Relaxed surfaces of SrBeSi2S6 (I4/mcm)

Miller indices refer to the conventional cell with roughly a = 7.4 Å, c = 16.5 Å. A slab's termination, or an adsorbate's site, needn't be the most stable one. Unless it was free, the lattice is the bulk crystal's, which may come from another functional.

A (100) slab (6 Be, 36 S, 12 Si and 6 Sr atoms), relaxed in r2SCAN+rVV10:
60
Lattice="7.3634 0 0 0 16.5863 0 0 0 25.0579" pbc="T T F"
S 2.725 0 7.597
S 4.638 8.293 7.597
S 4.932 2.818 7.662
S 2.431 5.475 7.662
S 2.431 11.112 7.662
S 4.932 13.768 7.662
Be 3.682 4.147 8.737
Be 3.682 12.44 8.737
Si 3.825 1.416 8.779
Si 3.539 6.877 8.779
Si 3.539 9.71 8.779
Si 3.825 15.17 8.779
Sr 0 4.147 8.979
Sr 0 12.44 8.979
S 2.572 2.735 9.913
S 4.791 5.558 9.913
S 4.791 11.029 9.913
S 2.572 13.851 9.913
S 4.918 0 9.954
S 2.445 8.293 9.954
S 1.145 0 11.384
S 6.202 2.775 11.403
S 1.162 5.518 11.403
S 6.219 8.293 11.384
S 1.162 11.068 11.403
S 6.202 13.812 11.403
Si 0 1.391 12.529
Be 0 4.147 12.529
Sr 3.682 4.147 12.529
Si 0 6.902 12.529
Si 0 9.684 12.529
Be 0 12.44 12.529
Sr 3.682 12.44 12.529
Si 0 15.196 12.529
S 6.219 0 13.674
S 1.162 2.775 13.655
S 6.202 5.518 13.655
S 1.145 8.293 13.674
S 6.202 11.068 13.655
S 1.162 13.812 13.655
S 2.445 0 15.104
S 4.791 2.735 15.145
S 2.572 5.558 15.145
S 4.918 8.293 15.104
S 2.572 11.029 15.145
S 4.791 13.851 15.145
Sr 0 4.147 16.079
Sr 0 12.44 16.079
Si 3.539 1.416 16.279
Be 3.682 4.147 16.321
Si 3.825 6.877 16.279
Si 3.825 9.71 16.279
Be 3.682 12.44 16.321
Si 3.539 15.17 16.279
S 2.431 2.818 17.396
S 4.932 5.475 17.396
S 4.932 11.112 17.396
S 2.431 13.768 17.396
S 4.638 0 17.46
S 2.725 8.293 17.46

A (112) slab (6 Be, 36 S, 12 Si and 6 Sr atoms), relaxed in r2SCAN+rVV10:
60
Lattice="9.7921 0 0 0 10.4134 0 0 0 28.6289" pbc="T T F"
Be 2.058 2.603 8.107
S 0.136 2.603 8.28
S 3.29 0.978 8.398
S 3.29 4.229 8.398
S 6.483 2.603 8.515
Si 4.421 2.603 9.135
S 2.285 7.81 9.452
Sr 0.71 0.202 9.817
Sr 0.71 5.004 9.817
Si 4.242 7.81 9.83
S 8.781 7.81 9.924
S 5.524 6.189 10.047
S 5.524 9.431 10.047
Si 6.808 2.603 10.615
Si 6.827 7.81 10.688
S 4.782 2.603 11.26
S 7.974 0.983 11.382
S 7.974 4.224 11.382
S 1.381 2.603 11.501
Be 9.164 7.81 12.046
Be 9.144 2.603 12.11
S 0.523 6.19 12.778
S 7.153 7.81 12.772
S 0.523 9.431 12.778
S 3.728 7.81 12.973
Si 1.661 7.81 13.53
Si 1.681 2.603 13.592
S 9.441 2.603 14.225
Sr 7.767 0.034 14.314
S 2.871 0.985 14.314
S 2.871 4.221 14.314
Sr 7.767 5.173 14.314
S 6.093 2.603 14.404
Si 4.061 2.603 15.037
Si 4.081 7.81 15.099
S 2.014 7.81 15.656
S 5.218 6.19 15.851
S 8.381 7.81 15.857
S 5.218 9.431 15.851
Be 6.39 2.603 16.519
Be 6.37 7.81 16.583
S 4.361 2.603 17.128
S 7.56 0.983 17.247
S 7.56 4.224 17.247
S 0.96 2.603 17.368
Si 8.707 7.81 17.941
Si 8.726 2.603 18.014
S 0.218 6.189 18.582
S 0.218 9.431 18.582
S 6.753 7.81 18.705
Sr 5.032 0.202 18.812
Sr 5.032 5.004 18.812
Si 1.5 7.81 18.799
S 3.457 7.81 19.177
Si 1.32 2.603 19.494
S 9.051 2.603 20.114
S 2.452 0.978 20.231
S 2.452 4.229 20.231
S 5.606 2.603 20.349
Be 3.683 2.603 20.522

A (102) slab (8 Be, 48 S, 16 Si and 8 Sr atoms), relaxed in r2SCAN+rVV10:
80
Lattice="7.3634 0 0 0 22.1807 0 0 0 25.6293" pbc="T T F"
S 6.43 0.76 7.399
S 0.933 11.85 7.399
S 6.035 4.353 7.922
S 1.328 15.443 7.922
Si 6.892 2.473 8.268
Si 0.471 13.564 8.268
S 4.814 7.575 8.573
S 2.549 18.665 8.573
S 2.622 0.019 8.66
S 4.742 11.109 8.66
Sr 7.144 9.32 8.854
Sr 0.219 20.411 8.854
Be 3.951 9.241 8.958
Be 3.412 20.331 8.958
S 1.034 2.949 9.631
Si 7.273 4.811 9.646
S 1.07 6.564 9.589
S 6.329 14.04 9.631
Si 0.09 15.901 9.646
S 6.294 17.654 9.589
Si 3.717 0.272 10.432
S 2.472 9.575 10.397
Si 3.646 11.362 10.432
S 4.891 20.665 10.397
S 4.808 2.104 10.529
S 2.555 13.195 10.529
Sr 3.706 6.819 11.227
Sr 3.657 17.91 11.227
S 6.205 5.056 11.446
Be 7.342 6.848 11.442
S 1.158 16.147 11.446
Be 0.021 17.938 11.442
S 6.186 8.624 11.567
S 1.177 19.714 11.567
S 2.591 0.543 12.239
S 4.772 11.634 12.239
Si 3.671 2.381 12.333
Si 3.693 13.471 12.333
S 2.509 4.155 12.449
S 4.855 15.245 12.449
S 1.173 7.116 13.18
S 6.19 18.207 13.18
Si 0.011 8.89 13.296
Si 7.352 19.981 13.296
S 1.091 10.728 13.391
S 6.273 21.818 13.391
S 4.859 2.647 14.063
S 2.504 13.737 14.063
Be 3.703 4.424 14.188
S 4.84 6.215 14.183
Be 3.661 15.514 14.188
S 2.523 17.305 14.183
Sr 7.339 4.452 14.402
Sr 0.025 15.542 14.402
S 6.237 9.167 15.1
S 1.127 20.257 15.1
S 1.21 1.697 15.232
Si 7.328 10.999 15.197
S 6.154 12.787 15.232
Si 0.035 22.09 15.197
S 2.612 4.707 16.04
Si 3.772 6.46 15.983
S 2.647 8.322 15.998
S 4.752 15.798 16.04
Si 3.592 17.55 15.983
S 4.716 19.412 15.998
Be 7.094 2.03 16.671
Be 0.269 13.121 16.671
Sr 3.901 1.951 16.775
Sr 3.463 13.041 16.775
S 6.304 0.162 16.97
S 1.06 11.252 16.97
S 6.231 3.696 17.056
S 1.132 14.787 17.056
Si 4.153 8.798 17.362
Si 3.211 19.888 17.362
S 5.01 6.918 17.707
S 2.354 18.008 17.707
S 4.615 10.511 18.23
S 2.749 21.602 18.23

A (103) slab (6 Be, 36 S, 12 Si and 6 Sr atoms), relaxed in r2SCAN+rVV10:
60
Lattice="7.3634 0 0 -3.6817 13.8119 0 0 0 27.304" pbc="T T F"
S 3.17 4.396 6.894
S 2.793 13.161 7.362
S -1.136 8.779 7.666
Si 3.491 5.753 8.242
Sr 3.912 10.412 8.286
Be -0.268 10.323 8.394
Si 6.985 0.848 8.538
S 2.556 7.605 8.514
S -1.046 12.22 8.523
S 6.135 2.757 8.567
S 4.768 5.687 9.917
S 1.215 10.339 9.868
S 1.083 1.012 10.024
Sr -0.073 7.501 10.097
Be 3.677 7.489 10.327
Si 0.06 12.08 10.301
Si -0.023 2.843 10.36
S 1.125 4.582 10.669
S 4.868 0.017 10.803
S 4.851 9.173 10.809
S 6.202 2.789 12.146
S 2.477 7.384 12.082
S -1.057 11.965 12.135
Be -0.013 4.54 12.499
Sr 3.656 4.554 12.558
Si 3.654 9.095 12.556
Si 0.043 13.722 12.615
S -1.157 6.271 12.884
S 2.584 10.903 12.937
S 2.561 1.657 13.01
S 1.121 4.449 14.294
S 4.78 9.015 14.367
S 1.157 13.647 14.42
Sr 0.025 1.552 14.746
Si -0.043 6.196 14.689
Si 3.71 10.823 14.748
Be 3.695 1.566 14.805
S 4.843 3.317 15.158
S 1.057 7.953 15.169
S -2.477 12.534 15.222
S -1.186 6.089 16.501
S 2.512 10.745 16.495
S 2.556 1.524 16.635
Si 3.704 3.263 16.944
Si -0.06 7.838 17.003
Be 3.687 12.429 16.977
Sr 0.073 12.417 17.207
S 2.598 5.094 17.28
S 6.277 0.419 17.387
S -1.215 9.579 17.436
S 4.91 3.349 18.737
Si 4.06 5.258 18.766
S 1.046 7.698 18.781
S -2.556 12.313 18.79
Be 0.268 9.595 18.91
Sr 3.451 9.506 19.018
Si 0.19 0.353 19.062
S 1.136 11.139 19.638
S 4.57 6.757 19.942
S 0.512 1.71 20.41

A (101) slab (4 Be, 24 S, 8 Si and 4 Sr atoms), relaxed in r2SCAN+rVV10 with the first 15 atoms held:
40
Lattice="7.3634 0 0 -3.6817 9.0737 0 0 0 28.7126" pbc="T T F"
S -1.147 6.071 12.03
S 4.829 3.002 12.185
Si 3.682 1.279 12.676
S 1.141 8.611 13.151
S 2.534 5.508 13.298
Sr 0 3.79 13.79
Be 3.682 3.79 13.79
S 2.534 2.071 14.283
S -2.541 8.043 14.43
Si 3.682 6.301 14.905
S 4.829 4.577 15.395
S 6.216 1.509 15.55
Si 3.682 8.859 16.041
S 2.541 7.117 16.516
S 1.147 4.015 16.663
S 1.189 1.911 7.822
S -2.698 7.397 8.337
Si 0.46 0.184 8.734
S -1.203 4.408 8.819
Si -0.035 2.796 9.397
S 1.13 6.978 9.881
S 6.357 0.95 9.999
Be -0.027 5.297 10.361
Sr 3.704 5.41 10.472
S 1.189 3.607 10.92
S 2.59 0.435 11.038
Si 0.059 7.75 11.507
Be 0.014 2.301 17.14
Sr 3.676 2.372 17.3
S 1.213 0.578 17.576
S -1.066 6.536 17.865
Si 0.072 4.788 18.322
S -1.1 3.082 18.805
S 1.245 9.034 19.084
Si 0.047 7.305 19.518
S 1.197 5.566 19.972
S 2.641 2.469 20.134
Be 3.422 0.725 20.275
Sr 0.284 0.888 20.27
S -1.13 8.113 21.085

A (305) slab (12 Be, 72 S, 24 Si and 12 Sr atoms), relaxed in r2SCAN+rVV10 with the first 46 atoms held:
120
Lattice="7.3634 0 0 -3.6817 30.9493 0 0 0 28.0863" pbc="T T F"
S 1.147 16.989 11.835
S 2.534 27.211 11.963
Sr 0 25.426 12.07
Be 3.682 25.426 12.07
S 2.534 23.642 12.177
S 4.829 2.914 12.305
Si 3.682 1.125 12.409
S 1.141 30.271 12.494
S 6.222 9.535 12.633
Si 0 7.731 12.717
S 6.216 5.943 12.821
S 4.829 16.164 12.95
Sr 0 14.38 13.057
Be 3.682 14.38 13.057
S 4.829 12.595 13.163
S -1.147 22.817 13.292
Si 0 21.028 13.396
S -1.141 19.224 13.48
S -2.541 29.438 13.619
Si 3.682 27.634 13.704
S -2.534 25.846 13.808
S 2.534 5.118 13.936
Sr 0 3.333 14.043
Be 3.682 3.333 14.043
S 2.534 1.549 14.15
S 1.147 11.77 14.279
Si 0 9.982 14.382
S 1.141 8.178 14.467
S 2.541 18.392 14.606
Si 3.682 16.588 14.691
S 2.534 14.799 14.794
S 1.147 25.021 14.923
Be 0 23.236 15.03
Sr 3.682 23.236 15.03
S 1.147 21.452 15.137
S 6.216 0.724 15.265
Si 3.682 29.885 15.369
S 2.541 28.081 15.454
S 4.823 7.345 15.592
Si 3.682 5.542 15.677
S 4.829 3.753 15.781
S -1.147 13.974 15.909
Be 0 12.19 16.016
Sr 3.682 12.19 16.016
S -1.147 10.405 16.123
S 4.829 20.627 16.252
S -2.718 30.016 7.601
S 1.35 2.685 7.817
S 2.548 9.513 7.97
S 2.634 5.955 8.166
Si 0.498 0.839 8.332
Sr 0.286 7.566 8.345
Be 3.418 7.699 8.389
S 2.733 18.997 8.576
S 2.389 22.623 8.757
S 1.103 29.392 8.981
S 1.136 25.848 9.221
Sr 3.495 27.574 9.229
S 6.3 5.022 9.29
Si 3.233 20.775 9.274
Be 0.304 27.55 9.448
Si 0.115 3.289 9.492
S 4.865 11.788 9.591
S 6.361 1.436 9.656
S 4.933 8.192 9.703
Si 3.729 9.993 9.674
S -1.112 18.36 9.96
S -1.153 14.819 10.212
Sr 3.845 16.545 10.227
S -2.55 24.966 10.265
Be -0.324 16.52 10.44
Si 3.63 23.234 10.427
S 2.553 0.661 10.65
S 4.734 21.369 10.596
Si 0.008 29.796 10.724
S -1.185 28.028 10.83
Sr 3.701 5.517 10.947
S 1.207 7.268 11.043
Be 0.037 5.494 11.115
S 1.208 3.725 11.241
S 2.543 13.958 11.289
Si 3.744 12.216 11.378
S 2.631 10.377 11.456
S 1.122 20.58 11.628
Si -0.019 18.768 11.703
Si 3.662 18.844 16.382
S 4.806 17.04 16.458
S -1.071 27.25 16.54
Si 0.046 25.387 16.678
S -1.143 23.666 16.825
Sr 3.689 1.002 16.93
S 1.195 2.874 16.888
Be -0.024 1.097 17.065
S -2.586 30.282 17.127
S 2.493 9.584 17.246
S 2.562 5.993 17.443
Si 3.685 7.816 17.364
S 1.051 16.243 17.495
Be 3.354 21.102 17.644
Si -0.055 14.375 17.661
S 1.13 12.648 17.825
Sr 0.164 21.031 17.861
S 2.513 22.803 17.863
Si 0.407 27.804 17.9
S 2.577 19.261 18.131
S 6.354 5.3 18.313
S 1.282 25.963 18.361
Si -0.036 3.369 18.54
Be 3.98 10.069 18.631
S 0.921 29.566 18.625
S 6.167 1.662 18.763
Si -0.448 16.833 18.819
Sr -0.189 10.031 18.859
S 4.815 11.771 18.855
S 4.772 8.232 19.109
S -1.297 14.989 19.332
S -0.948 18.614 19.514
Si 0.456 5.826 19.699
S 1.176 3.948 20.265
S 0.961 7.582 20.45

A (305) slab (12 Be, 72 S, 24 Si and 12 Sr atoms), relaxed in r2SCAN+rVV10:
120
Lattice="7.3634 0 0 -3.6817 30.9493 0 0 0 27.0997" pbc="T T F"
S -2.763 30.024 7.666
S 1.331 2.682 7.904
S 2.596 9.402 7.902
S 0.834 12.483 7.942
S 2.595 5.878 8.25
S 1.319 16.093 8.269
Si 0.454 0.846 8.4
Sr 0.288 7.571 8.416
Be 3.43 7.603 8.412
S 2.746 19.15 8.432
Si 0.461 14.251 8.679
S 2.348 22.754 8.767
S 1.039 29.473 9.043
Si 3.214 20.902 9.207
S 1.12 25.941 9.197
S 6.285 5.018 9.355
Sr 3.444 27.684 9.362
S 4.852 11.731 9.514
Be 0.253 27.626 9.463
Si 0.09 3.284 9.575
Si 3.717 9.933 9.615
S 6.315 1.443 9.722
S 4.919 8.14 9.745
S -1.1 18.344 9.791
Be 0.08 16.616 9.906
S -1.053 14.789 10.057
Sr 3.718 16.716 10.065
S -2.608 25.04 10.288
Si 3.589 23.3 10.457
S 4.711 21.442 10.554
S 2.48 0.691 10.769
Si -0.061 29.834 10.793
S -1.223 28.048 10.877
Sr 3.664 5.466 11.003
S 1.205 7.232 11.13
Be 0.014 5.477 11.175
S 2.592 13.965 11.191
S 1.157 3.703 11.346
Si 3.734 12.167 11.285
S 2.599 10.359 11.39
S 1.051 20.602 11.48
Si -0.05 18.758 11.557
S 1.179 17.025 11.721
Sr 0.027 25.389 11.904
Be 3.662 25.449 12.117
S 2.51 27.235 12.131
S 2.522 23.659 12.235
S 4.789 2.908 12.411
Si 3.633 1.128 12.527
S -1.098 9.528 12.564
S 1.061 30.26 12.574
Si -0.025 7.7 12.792
S 4.877 16.154 12.843
S 6.164 5.93 12.854
Sr 0.047 14.375 12.895
Be 3.726 14.363 12.945
S 4.859 12.588 13.045
S -1.16 19.22 13.336
Si -0.04 21.036 13.273
S -1.183 22.829 13.275
S -2.499 25.833 13.824
Si 3.721 27.626 13.827
S -2.522 29.442 13.763
S 2.504 5.125 14.055
Sr -0.047 3.338 14.204
Be 3.637 3.35 14.154
S 1.199 11.783 14.246
S 2.486 1.559 14.257
Si 0.025 10.013 14.308
S 1.098 8.185 14.536
S 2.621 18.402 14.526
Si 3.73 16.585 14.573
S 2.575 14.805 14.689
S 1.16 25.004 14.864
S 1.172 21.427 14.969
Be 0.02 23.213 14.982
Sr 3.655 23.273 15.196
S 6.184 0.688 15.379
Si 3.732 29.905 15.542
S 2.631 28.06 15.62
S 4.765 7.354 15.71
Si 3.629 5.546 15.815
S -1.157 14.01 15.753
S 4.771 3.748 15.908
Be -0.014 12.236 15.924
S -1.205 10.481 15.97
Sr 3.699 12.247 16.096
S 4.904 20.614 16.223
S 4.883 17.022 16.331
Si 3.743 18.828 16.307
S -1.029 27.221 16.546
Si 0.092 25.363 16.643
S -1.074 23.623 16.812
Sr 3.646 0.997 17.035
S 1.053 2.924 17.043
Be -0.08 1.097 17.194
S -2.581 30.318 17.308
S 2.445 9.573 17.355
S 1.048 16.27 17.378
Si 3.647 7.78 17.484
Si -0.09 14.429 17.524
S 2.511 5.982 17.586
Be 3.428 21.037 17.637
S 1.079 12.695 17.745
Sr 0.238 20.979 17.738
S 2.562 22.722 17.903
Si 0.467 27.76 17.893
S 2.642 19.189 18.057
S 1.334 25.908 18.333
Si 6.902 3.462 18.421
Sr -0.288 10.142 18.684
Be 3.934 10.11 18.687
Si -0.454 16.867 18.7
S 0.935 29.512 18.668
S 6.044 1.62 18.831
S 4.768 11.835 18.85
S 6.529 5.23 19.158
S 4.767 8.311 19.198
S -1.331 15.031 19.195
S -0.919 18.639 19.433
